Relaxed structures from a DFT study of gaseous GeMe2F2; name: difluorodimethylgermane

They can include metastable forms and fragments. An ion may have rearranged or come apart. Learned potentials proposed many of the starting structures.

The neutral form of GeMe2F2 (2 C, 2 F, 1 Ge and 6 H atoms, singlet), relaxed in ωB97X-D3(BJ):
11
pbc="F F F"
Ge 0.174 -0.323 0.465
C 1.152 -0.438 -1.189
H 0.497 -0.778 -1.993
H 1.563 0.538 -1.452
H 1.97 -1.149 -1.071
C -1.361 0.827 0.629
H -1.074 1.867 0.463
H -1.776 0.727 1.632
H -2.122 0.545 -0.101
F 1.303 0.114 1.715
F -0.324 -1.932 0.902

The cation of GeMe2F2 (2 C, 2 F, 1 Ge and 6 H atoms, charge +1, doublet), relaxed in ωB97X-D3(BJ):
11
pbc="F F F"
Ge 0.09 -0.291 0.758
C 1.26 -0.424 -1.151
H 0.535 -0.935 -1.783
H 1.452 0.631 -1.335
H 2.06 -1.018 -0.707
C -1.46 0.784 0.393
H -1.138 1.774 0.071
H -1.997 0.841 1.345
H -2.064 0.284 -0.363
F 1.335 0.305 1.735
F -0.073 -1.951 1.037

The anion of GeMe2F2 (2 C, 2 F, 1 Ge and 6 H atoms, charge -1, doublet), relaxed in ωB97X-D3(BJ):
11
pbc="F F F"
Ge 0.231 -0.506 0.735
C 1.15 -0.513 -1.02
H 0.45 -0.841 -1.792
H 1.512 0.495 -1.241
H 2.004 -1.195 -1.011
C -1.273 0.78 0.631
H -0.88 1.779 0.424
H -1.826 0.811 1.573
H -1.957 0.47 -0.163
F 1.445 0.751 1.525
F -0.858 -2.033 0.338
